Relaxed structures from a DFT study of F in place of O at the head-to-tail 90° domain wall on (101) in tetragonal PbTiO3

They can include metastable forms and reference structures, such as a clean host or a free molecule. Learned potentials proposed many of the starting structures, and made any amorphous part.

The defect with the wall at one place (FO155Pb52Ti52, charge +1), relaxed in r2SCAN+rVV10:
260
Lattice="5.7218 7.7498 0 -5.7218 7.7498 0 2.3966 -0.0001 37.0891" pbc="T T T"
O 1.111 1.938 0.404
O 1.111 5.813 0.404
O 1.111 9.688 0.404
O 1.111 13.563 0.403
O -1.741 5.813 0.462
O 3.981 5.813 0.462
O -1.741 9.688 0.462
O 3.981 9.688 0.462
O -0.288 3.876 1.829
O -0.288 7.751 1.829
O 5.434 7.751 1.829
O -0.288 11.626 1.829
Ti -0.478 1.938 2.082
Ti -0.478 5.813 2.082
Ti -0.478 9.688 2.082
Ti -0.478 13.563 2.082
Pb 2.285 3.876 2.207
Pb -3.437 7.751 2.207
Pb 2.285 7.751 2.207
Pb 2.285 11.625 2.207
O 1.063 1.939 3.263
O -1.797 5.813 3.278
O 1.063 5.813 3.263
O 3.925 5.813 3.279
O -1.797 9.689 3.278
O 1.063 9.688 3.263
O 3.925 9.688 3.278
O 1.064 13.563 3.262
O 2.385 3.876 4.68
O -3.337 7.751 4.68
O 2.385 7.75 4.68
O 2.385 11.625 4.68
Ti -3.589 5.813 4.938
Ti 2.131 5.813 4.939
Ti -3.589 9.688 4.939
Ti 2.132 9.688 4.939
Pb -0.845 3.875 5.044
Pb -0.845 7.751 5.044
Pb 4.876 7.751 5.043
Pb -0.846 11.626 5.043
O 0.829 1.938 6.127
O -2.025 5.813 6.117
O 0.828 5.813 6.126
O 3.694 5.813 6.12
O -2.026 9.688 6.119
O 0.829 9.689 6.127
O 3.696 9.688 6.119
O 0.829 13.563 6.125
O -0.713 3.875 7.543
O -0.713 7.751 7.543
O 5.009 7.751 7.543
O -0.713 11.626 7.543
Ti -0.976 5.813 7.788
Ti 4.742 5.813 7.79
Ti -0.978 9.69 7.791
Ti 4.744 9.687 7.791
Pb 1.765 3.877 7.905
Pb 1.765 7.749 7.905
Pb -3.957 7.753 7.896
Pb 1.765 11.624 7.896
O 0.597 1.941 8.973
O -2.276 5.813 8.98
O 0.598 5.813 8.972
O 3.45 5.813 8.991
O -2.275 9.688 8.986
O 0.597 9.685 8.972
O 3.446 9.689 8.986
O 0.597 13.563 8.966
O 1.906 3.876 10.404
O -3.817 7.752 10.395
O 1.905 7.75 10.404
O 1.904 11.624 10.395
Ti 1.64 1.935 10.641
Ti 1.637 5.813 10.648
Ti 1.64 9.691 10.64
Ti 1.631 13.563 10.631
Pb -1.34 3.867 10.735
Pb -1.34 7.759 10.735
Pb 4.38 7.739 10.766
Pb -1.341 11.637 10.766
O 0.344 1.946 11.841
O -2.512 5.814 11.81
O 0.336 5.813 11.835
O 3.207 5.813 11.845
O -2.509 9.691 11.829
O 0.343 9.68 11.84
O 3.213 9.685 11.829
O 0.341 13.563 11.831
O -1.197 3.879 13.24
O -1.196 7.748 13.24
O 4.518 7.752 13.269
O -1.204 11.625 13.268
Ti -1.493 5.813 13.455
Ti 4.237 5.813 13.531
Ti -1.46 9.681 13.491
Ti 4.261 9.696 13.491
Pb 1.285 3.835 13.57
Pb -4.45 7.732 13.62
Pb 1.285 7.791 13.57
Pb 1.271 11.644 13.62
O 0.118 1.955 14.676
O -2.774 5.814 14.663
O 0.09 5.813 14.664
O 2.95 5.814 14.734
O -2.756 9.694 14.694
O 0.119 9.672 14.676
O 2.965 9.682 14.695
O 0.103 13.563 14.684
O 1.453 3.894 16.12
O -4.33 7.75 16.105
O 1.452 7.732 16.12
O 1.393 11.627 16.105
Ti 1.091 5.813 16.229
Ti 1.176 1.953 16.353
Pb 3.965 7.859 16.439
Ti 1.176 9.674 16.353
Pb -1.757 11.517 16.439
Ti 1.126 13.563 16.384
Pb -1.84 7.726 16.481
Pb 3.882 11.65 16.481
O -0.152 1.934 17.523
O -3.014 5.814 17.54
O -0.141 5.813 17.494
O -2.982 9.676 17.522
O -0.152 9.693 17.522
O 2.739 9.7 17.522
O -0.203 13.564 17.547
F 2.696 5.814 17.561
O 4.022 3.894 18.915
O 4.023 7.733 18.916
O -1.686 7.751 18.951
O 4.035 11.625 18.951
Ti -1.899 5.813 19.237
Ti -1.885 9.696 19.225
Ti 3.837 9.68 19.225
Pb 0.852 3.89 19.325
Ti 3.934 5.813 19.296
Pb 0.852 7.736 19.325
Pb 6.623 7.797 19.337
Pb 0.9 11.579 19.336
O 2.492 1.936 20.399
O -0.342 5.813 20.357
O 2.518 5.814 20.396
O 5.379 5.813 20.415
O -0.345 9.705 20.357
O 2.491 9.69 20.399
O 5.377 9.674 20.358
O 2.496 13.564 20.424
O 1.007 3.875 21.767
O 1.005 7.752 21.766
O 6.746 7.75 21.78
O 1.026 11.626 21.779
Ti 1.009 1.938 22.063
Ti 1.01 5.812 22.053
Ti 1.009 9.687 22.063
Ti 1.027 13.562 22.083
Pb 3.848 3.869 22.201
Pb -1.857 7.753 22.19
Pb 3.849 7.754 22.201
Pb 3.864 11.621 22.19
O 2.435 1.947 23.208
O -0.434 5.813 23.229
O 2.434 5.814 23.204
O 5.298 5.813 23.249
O -0.436 9.689 23.235
O 2.435 9.679 23.208
O 5.286 9.688 23.235
O 2.447 13.563 23.228
O 3.908 3.876 24.628
O 3.909 7.749 24.628
O -1.812 7.753 24.625
O 3.909 11.623 24.625
Ti -1.601 5.812 24.908
Ti 4.129 5.812 24.915
Ti -1.599 9.687 24.915
Ti 4.123 9.688 24.915
Pb 1.364 3.879 25.041
Pb 1.364 7.745 25.041
Pb 7.087 7.752 25.043
Pb 1.366 11.622 25.043
O 2.58 1.938 26.077
O -0.278 5.812 26.079
O 2.579 5.813 26.076
O 5.445 5.813 26.091
O -0.277 9.688 26.085
O 2.58 9.687 26.077
O 5.445 9.687 26.085
O 2.582 13.563 26.078
O 1.27 3.876 27.497
O 1.27 7.75 27.497
O 6.992 7.751 27.498
O 1.271 11.625 27.498
Ti 1.515 1.938 27.778
Ti 1.516 5.813 27.777
Ti 1.515 9.687 27.778
Ti 1.516 13.563 27.778
Pb 4.49 3.875 27.905
Pb -1.232 7.749 27.903
Pb 4.49 7.75 27.904
Pb 4.49 11.626 27.903
O 2.829 1.938 28.949
O -0.043 5.813 28.942
O 2.829 5.813 28.949
O 5.68 5.813 28.944
O -0.042 9.687 28.943
O 2.829 9.687 28.949
O 5.68 9.688 28.943
O 2.829 13.563 28.949
O 4.377 3.875 30.368
O -1.345 7.75 30.367
O 4.377 7.75 30.368
O 4.376 11.625 30.367
Ti -1.096 5.813 30.641
Ti 4.627 5.813 30.642
Ti -1.096 9.687 30.641
Ti 4.626 9.688 30.641
Pb 1.883 3.875 30.762
Pb 1.883 7.75 30.762
Pb 7.605 7.75 30.762
Pb 1.883 11.625 30.762
O 3.063 1.938 31.807
O 0.217 5.813 31.814
O 3.063 5.813 31.807
O 5.939 5.813 31.815
O 0.217 9.687 31.815
O 3.063 9.688 31.807
O 5.939 9.688 31.815
O 3.063 13.563 31.807
O 1.759 3.875 33.232
O 1.759 7.75 33.232
O 7.481 7.75 33.232
O 1.759 11.625 33.232
Ti 1.999 1.938 33.501
Ti 1.999 5.813 33.501
Ti 1.999 9.688 33.501
Ti 1.999 13.563 33.501
Pb 4.984 3.875 33.613
Pb -0.738 7.75 33.613
Pb 4.984 7.75 33.613
Pb 4.984 11.625 33.613
O 3.315 1.938 34.682
O 0.439 5.813 34.666
O 3.315 5.813 34.682
O 6.161 5.813 34.666
O 0.439 9.688 34.666
O 3.315 9.688 34.682
O 6.161 9.688 34.666
O 3.315 13.563 34.682
O 4.839 3.875 36.077
O -0.883 7.75 36.077
O 4.839 7.75 36.077
O 4.839 11.625 36.077
Pb 2.275 3.875 36.439
Ti -0.704 5.813 36.356
Ti 5.018 5.813 36.356
Pb 2.275 7.75 36.439
Pb 7.997 7.75 36.439
Ti -0.704 9.688 36.356
Ti 5.018 9.688 36.356
Pb 2.275 11.625 36.439

The defect with the wall at one place (FO155Pb52Ti52, charge +1), relaxed in r2SCAN+rVV10:
260
Lattice="5.7218 7.7498 0 -5.7218 7.7498 0 2.1353 -0.0001 37.0891" pbc="T T T"
O 1.103 1.938 0.403
O 1.103 5.813 0.403
O 1.103 9.688 0.403
O 1.103 13.563 0.403
O -1.749 5.813 0.461
O 3.973 5.813 0.461
O -1.749 9.688 0.461
O 3.973 9.688 0.461
O -0.295 3.876 1.828
O -0.295 7.751 1.827
O 5.427 7.751 1.828
O -0.295 11.626 1.828
Ti -0.485 1.938 2.079
Ti -0.486 5.813 2.079
Ti -0.485 9.688 2.079
Ti -0.485 13.563 2.079
Pb 2.277 3.876 2.203
Pb -3.445 7.751 2.203
Pb 2.276 7.751 2.203
Pb 2.277 11.625 2.203
O 1.056 1.938 3.261
O -1.804 5.813 3.276
O 1.056 5.813 3.261
O 3.919 5.813 3.277
O -1.804 9.689 3.277
O 1.056 9.688 3.261
O 3.918 9.688 3.277
O 1.057 13.563 3.26
O 2.379 3.876 4.678
O -3.342 7.751 4.678
O 2.379 7.75 4.678
O 2.379 11.625 4.678
Ti -3.595 5.813 4.934
Ti 2.125 5.813 4.935
Ti -3.595 9.688 4.935
Ti 2.126 9.688 4.935
Pb -0.852 3.875 5.039
Pb -0.852 7.751 5.039
Pb 4.869 7.75 5.038
Pb -0.852 11.625 5.038
O 0.824 1.938 6.124
O -2.03 5.813 6.114
O 0.822 5.813 6.124
O 3.689 5.813 6.117
O -2.031 9.688 6.116
O 0.823 9.688 6.124
O 3.69 9.688 6.116
O 0.824 13.563 6.122
O -0.717 3.875 7.54
O -0.717 7.751 7.54
O 5.005 7.75 7.54
O -0.717 11.625 7.54
Ti -0.982 1.936 7.786
Ti -0.98 5.813 7.783
Ti 4.738 5.813 7.785
Ti -0.982 9.689 7.786
Pb 1.76 3.877 7.899
Pb 1.76 7.749 7.899
Pb -3.962 7.752 7.891
Pb 1.76 11.624 7.891
O 0.593 1.941 8.969
O -2.279 5.813 8.976
O 0.594 5.813 8.968
O 3.446 5.813 8.987
O -2.279 9.688 8.982
O 0.593 9.685 8.969
O 3.443 9.688 8.982
O 0.593 13.563 8.962
O 1.904 3.876 10.399
O 1.903 7.75 10.399
O -3.82 7.752 10.391
O 1.902 11.624 10.391
Ti 1.637 1.935 10.635
Ti 1.634 5.813 10.641
Ti 1.637 9.691 10.634
Ti 1.629 13.563 10.626
Pb -1.343 3.867 10.728
Pb -1.343 7.758 10.728
Pb 4.377 7.739 10.758
Pb -1.344 11.636 10.758
O 0.342 1.946 11.836
O -2.514 5.813 11.805
O 0.334 5.813 11.831
O 3.205 5.813 11.839
O -2.51 9.691 11.823
O 0.342 9.68 11.836
O 3.211 9.685 11.823
O 0.339 13.563 11.827
O -1.198 3.879 13.235
O -1.197 7.747 13.235
O 4.517 7.752 13.263
O -1.205 11.624 13.262
Ti -1.495 5.813 13.448
Ti 4.235 5.813 13.522
Ti -1.462 9.68 13.483
Ti 4.259 9.696 13.483
Pb 1.283 3.836 13.564
Pb -4.452 7.732 13.613
Pb 1.282 7.79 13.563
Pb 1.27 11.643 13.613
O 0.115 1.955 14.672
O -2.775 5.813 14.658
O 0.088 5.812 14.659
O 2.95 5.813 14.727
O -2.757 9.694 14.687
O 0.116 9.671 14.671
O 2.964 9.682 14.688
O 0.101 13.562 14.677
O 1.453 3.894 16.114
O -4.331 7.749 16.099
O 1.452 7.732 16.115
O 1.391 11.627 16.1
Ti 1.088 5.813 16.224
Ti 1.169 1.952 16.346
Ti 1.169 9.673 16.346
Pb 3.961 7.86 16.428
Pb -1.761 11.516 16.428
Ti 1.119 13.563 16.375
Pb -1.844 3.901 16.473
Pb -1.844 7.725 16.473
O -0.152 1.935 17.52
O -3.018 5.814 17.534
O -0.139 5.812 17.492
F 2.696 5.813 17.549
O -2.984 9.674 17.513
O -0.152 9.69 17.52
O 2.738 9.701 17.513
O -0.206 13.563 17.538
O 4.013 7.735 18.911
O -1.709 11.641 18.91
O -1.696 3.877 18.95
O -1.695 7.75 18.951
Ti -1.938 5.813 19.229
Ti -1.921 9.695 19.213
Ti 3.801 9.681 19.213
Pb 0.811 3.891 19.333
Ti 3.902 5.813 19.285
Pb 0.811 7.735 19.333
Pb 6.576 7.794 19.344
Pb 0.854 11.581 19.344
O 2.47 1.935 20.379
O -0.366 5.813 20.371
O 2.5 5.813 20.371
O 5.353 5.812 20.417
O -0.37 9.704 20.37
O 2.469 9.691 20.379
O 5.352 9.674 20.371
O 2.471 13.563 20.408
O 0.939 3.874 21.783
O 6.676 7.749 21.794
O 0.938 7.752 21.782
O 0.955 11.627 21.794
Ti 0.774 1.939 22.088
Ti 0.769 5.813 22.082
Ti 0.775 9.687 22.087
Ti 0.803 13.563 22.116
Pb 3.522 3.878 22.189
Pb 3.522 7.748 22.189
Pb -2.183 7.763 22.185
Pb 3.538 11.613 22.185
O 2.282 1.942 23.21
O 2.282 5.814 23.203
O 2.282 9.683 23.209
O 2.295 13.563 23.233
O -0.59 5.813 23.267
O 5.145 5.813 23.283
O -0.591 9.688 23.268
O 5.13 9.688 23.268
O 3.684 3.877 24.638
O 3.685 7.749 24.638
O -2.035 7.753 24.639
O 3.686 11.623 24.638
Ti -1.865 5.813 24.915
Ti 3.866 5.813 24.917
Ti -1.862 9.689 24.917
Ti 3.86 9.687 24.917
Pb 1.089 3.88 25.053
Pb 1.089 7.746 25.053
Pb 6.812 7.756 25.057
Pb 1.09 11.62 25.057
O 2.331 1.939 26.084
O -0.528 5.813 26.09
O 2.33 5.813 26.082
O 5.193 5.813 26.099
O -0.528 9.691 26.092
O 2.331 9.687 26.084
O 5.194 9.686 26.092
O 2.333 13.563 26.087
O 1.011 3.876 27.499
O 1.011 7.75 27.499
O 6.734 7.751 27.501
O 1.012 11.625 27.501
Ti 1.251 1.939 27.782
Ti 1.251 5.813 27.78
Ti 1.251 9.687 27.782
Ti 1.251 13.563 27.782
Pb 4.225 3.876 27.901
Pb -1.496 7.749 27.899
Pb 4.225 7.75 27.901
Pb 4.225 11.627 27.899
O -0.303 5.813 28.946
O 5.42 5.813 28.948
O -0.303 9.688 28.947
O 5.419 9.689 28.947
O 2.566 1.939 28.953
O 2.566 5.813 28.951
O 2.566 9.687 28.952
O 2.566 13.563 28.953
O 4.112 3.876 30.37
O -1.61 7.75 30.369
O 4.112 7.751 30.37
O 4.111 11.626 30.369
Ti -1.361 5.813 30.641
Ti 4.361 5.813 30.642
Ti -1.361 9.688 30.642
Ti 4.361 9.688 30.642
Pb 1.618 3.876 30.762
Pb 1.618 7.75 30.762
Pb 7.34 7.751 30.762
Pb 1.618 11.625 30.762
O 2.797 1.938 31.809
O -0.049 5.813 31.816
O 2.797 5.813 31.809
O 5.673 5.813 31.818
O -0.049 9.688 31.817
O 2.797 9.688 31.809
O 5.673 9.688 31.817
O 2.797 13.563 31.809
O 1.491 3.876 33.233
O 1.491 7.75 33.233
O 7.213 7.751 33.233
O 1.491 11.625 33.233
Ti 1.731 1.938 33.501
Ti 1.731 5.813 33.501
Ti 1.731 9.688 33.501
Ti 1.731 13.563 33.501
Pb 4.717 3.875 33.611
Pb -1.005 7.75 33.611
Pb 4.717 7.751 33.611
Pb 4.717 11.625 33.611
O 3.047 1.938 34.683
O 0.171 5.813 34.666
O 3.047 5.813 34.683
O 5.893 5.813 34.666
O 0.171 9.688 34.666
O 3.047 9.688 34.683
O 5.893 9.688 34.666
O 3.047 13.563 34.683
O 4.57 3.876 36.077
O -1.152 7.75 36.077
O 4.57 7.751 36.077
O 4.57 11.625 36.077
Pb 2.006 3.875 36.436
Ti -0.973 5.813 36.354
Ti 4.749 5.813 36.355
Pb 2.006 7.751 36.436
Pb 7.728 7.75 36.436
Ti -0.973 9.688 36.355
Ti 4.749 9.688 36.355
Pb 2.006 11.626 36.436

The defect with the wall at one place (FO155Pb52Ti52, charge +1), relaxed in r2SCAN+rVV10:
260
Lattice="5.7218 7.7498 0 -5.7218 7.7498 0 3.1135 -0.0001 37.0891" pbc="T T T"
O 1.318 1.938 0.409
O 1.318 5.813 0.409
O 1.318 9.688 0.409
O 1.318 13.563 0.409
O -1.535 5.813 0.467
O 4.187 5.813 0.468
O -1.535 9.688 0.468
O 4.187 9.688 0.468
O -0.083 3.876 1.834
O -0.083 7.75 1.834
O 5.639 7.751 1.834
O -0.082 11.625 1.834
Ti -0.275 1.938 2.083
Ti -0.275 5.813 2.083
Ti -0.275 9.688 2.083
Ti -0.274 13.563 2.083
Pb 2.488 3.876 2.207
Pb -3.234 7.751 2.207
Pb 2.488 7.75 2.207
Pb 2.488 11.625 2.207
O 1.266 1.939 3.267
O -1.593 5.813 3.282
O 1.266 5.813 3.268
O 4.13 5.813 3.283
O -1.593 9.689 3.283
O 1.266 9.688 3.267
O 4.129 9.687 3.283
O 1.267 13.563 3.266
O 2.586 3.876 4.686
O -3.136 7.751 4.685
O 2.586 7.75 4.686
O 2.586 11.625 4.685
Ti -3.392 5.813 4.939
Ti 2.327 5.813 4.942
Ti -3.393 9.689 4.941
Ti 2.329 9.687 4.941
Pb -0.65 3.875 5.043
Pb -0.65 7.751 5.043
Pb 5.071 7.75 5.04
Pb -0.651 11.626 5.04
O 1.026 1.938 6.131
O -1.828 5.813 6.122
O 1.026 5.813 6.132
O 3.892 5.813 6.124
O -1.829 9.688 6.123
O 1.026 9.688 6.131
O 3.893 9.688 6.123
O 1.026 13.563 6.128
O -0.518 3.875 7.55
O -0.518 7.751 7.55
O 5.205 7.751 7.549
O -0.517 11.625 7.549
Ti -0.784 5.813 7.791
Ti 4.934 5.813 7.791
Ti -0.786 9.69 7.792
Ti 4.936 9.686 7.792
Pb 1.955 3.879 7.906
Pb 1.955 7.747 7.906
Pb -3.766 7.753 7.893
Pb 1.956 11.623 7.893
O 0.791 1.941 8.977
O -2.083 5.813 8.984
O 0.79 5.813 8.98
O 3.644 5.813 8.994
O -2.082 9.688 8.99
O 0.791 9.685 8.977
O 3.64 9.688 8.989
O 0.792 13.563 8.968
O 2.099 3.876 10.411
O 2.099 7.75 10.411
O -3.622 7.752 10.398
O 2.1 11.624 10.398
Ti 1.835 1.935 10.641
Ti 1.835 9.691 10.641
Ti 1.825 13.563 10.628
Pb -1.148 3.864 10.731
Ti 1.828 5.813 10.656
Pb -1.148 7.763 10.731
Pb 4.57 7.737 10.763
Pb -1.152 11.639 10.763
O 0.537 1.947 11.843
O -2.316 5.813 11.816
O 0.53 5.813 11.848
O 3.403 5.813 11.848
O -2.312 9.687 11.831
O 0.537 9.679 11.843
O 3.41 9.689 11.831
O 0.533 13.563 11.826
O -0.994 3.882 13.246
O -0.994 7.744 13.246
O 4.714 7.753 13.269
O -1.008 11.623 13.269
Ti -1.29 5.813 13.447
Ti 4.446 5.813 13.533
Ti -1.251 9.681 13.491
Ti 4.471 9.695 13.491
Pb 1.49 3.825 13.566
Pb -4.249 7.735 13.608
Pb 1.491 7.801 13.566
Pb 1.473 11.641 13.608
O 0.322 1.957 14.677
O -2.575 5.813 14.659
O 0.297 5.813 14.691
O 3.154 5.813 14.741
O -2.557 9.696 14.693
O 0.322 9.669 14.677
O 3.165 9.68 14.693
O 0.311 13.563 14.673
O 1.681 3.898 16.112
O 1.681 7.728 16.112
O -4.102 7.753 16.08
O 1.62 11.623 16.08
Ti 1.351 5.813 16.216
Ti 1.466 1.951 16.354
Pb -1.549 7.736 16.446
Pb 4.261 7.856 16.414
Ti 1.466 9.675 16.354
Pb -1.461 11.52 16.414
Pb 4.173 11.64 16.446
Ti 1.431 13.563 16.364
O 0.094 1.933 17.534
O -2.762 5.813 17.483
O 0.11 5.813 17.522
F 2.966 5.813 17.534
O -2.739 9.676 17.485
O 0.094 9.694 17.534
O 2.983 9.7 17.485
O 0.068 13.563 17.548
O 4.366 3.889 18.895
O 4.366 7.737 18.895
O -1.339 7.752 18.913
O 4.382 11.624 18.913
Ti -1.155 5.813 19.184
Ti 4.604 5.813 19.218
Ti -1.163 9.694 19.183
Ti 4.559 9.682 19.183
Pb 1.781 3.854 19.34
Pb -3.907 7.756 19.328
Pb 1.781 7.772 19.341
Pb 1.815 11.62 19.328
O 3.033 5.813 20.342
O 3.03 1.943 20.354
O 0.175 5.813 20.359
O 5.913 5.813 20.392
O 0.174 9.691 20.354
O 3.03 9.684 20.354
O 5.895 9.685 20.354
O 3.039 13.563 20.358
O 1.717 3.874 21.767
O 1.717 7.752 21.767
O 7.449 7.752 21.777
O 1.727 11.624 21.777
Ti 1.964 5.813 22.046
Ti 1.96 1.935 22.065
Ti 1.96 9.691 22.065
Ti 1.963 13.563 22.061
Pb -0.79 3.88 22.182
Pb -0.79 7.746 22.182
Pb 4.932 7.756 22.193
Pb -0.79 11.62 22.193
O 3.279 1.943 23.227
O 0.409 5.813 23.217
O 3.277 5.813 23.216
O 6.134 5.813 23.228
O 0.409 9.688 23.223
O 3.279 9.683 23.227
O 6.131 9.688 23.223
O 3.281 13.563 23.227
O 4.827 3.876 24.646
O -0.896 7.751 24.645
O 4.827 7.75 24.646
O 4.826 11.625 24.645
Ti -0.647 5.813 24.92
Ti 5.077 5.813 24.925
Ti -0.649 9.686 24.926
Ti 5.073 9.69 24.926
Pb 2.325 3.878 25.052
Pb -3.395 7.749 25.053
Pb 2.325 7.748 25.052
Pb 2.326 11.627 25.053
O 3.513 1.938 26.089
O 0.664 5.813 26.092
O 3.512 5.813 26.086
O 6.387 5.813 26.099
O 0.664 9.687 26.096
O 3.513 9.688 26.089
O 6.386 9.689 26.096
O 3.513 13.563 26.088
O 2.21 3.876 27.513
O 2.21 7.75 27.513
O 7.932 7.751 27.514
O 2.21 11.625 27.514
Ti 2.458 1.938 27.787
Ti 2.459 5.813 27.786
Ti 2.458 9.688 27.787
Ti 2.459 13.563 27.787
Pb -0.288 3.876 27.911
Pb -0.288 7.75 27.911
Pb 5.434 7.751 27.912
Pb -0.288 11.625 27.912
O 3.769 1.939 28.961
O 0.896 5.813 28.953
O 3.77 5.813 28.961
O 6.618 5.813 28.954
O 0.896 9.687 28.953
O 3.769 9.688 28.961
O 6.618 9.688 28.953
O 3.77 13.563 28.961
O 5.313 3.875 30.378
O -0.41 7.75 30.378
O 5.312 7.75 30.378
O 5.312 11.626 30.378
Ti -0.159 5.813 30.647
Ti 5.563 5.813 30.648
Ti -0.159 9.688 30.647
Ti 5.563 9.688 30.647
Pb 2.82 3.876 30.767
Pb -2.902 7.75 30.766
Pb 2.82 7.75 30.767
Pb 2.82 11.625 30.766
O 3.997 1.938 31.817
O 1.152 5.813 31.824
O 3.997 5.813 31.817
O 6.874 5.813 31.824
O 1.152 9.688 31.824
O 3.997 9.688 31.817
O 6.873 9.688 31.824
O 3.997 13.563 31.817
O 2.689 3.876 33.241
O 2.689 7.75 33.241
O 8.41 7.75 33.241
O 2.689 11.625 33.241
Ti 2.929 1.938 33.505
Ti 2.929 5.813 33.505
Ti 2.929 9.688 33.505
Ti 2.929 13.563 33.505
Pb 0.195 3.876 33.615
Pb 0.195 7.75 33.615
Pb 5.917 7.75 33.615
Pb 0.195 11.625 33.615
O 4.243 1.938 34.69
O 1.367 5.813 34.672
O 4.243 5.813 34.69
O 7.089 5.813 34.673
O 1.367 9.688 34.673
O 4.243 9.688 34.69
O 7.089 9.688 34.673
O 4.243 13.563 34.69
O 5.763 3.876 36.083
O 0.041 7.75 36.083
O 5.763 7.75 36.083
O 5.763 11.625 36.083
Pb 3.204 3.876 36.439
Ti 0.222 5.813 36.358
Ti 5.944 5.813 36.358
Pb -2.518 7.75 36.439
Pb 3.204 7.75 36.439
Ti 0.222 9.688 36.358
Ti 5.944 9.688 36.358
Pb 3.204 11.625 36.439
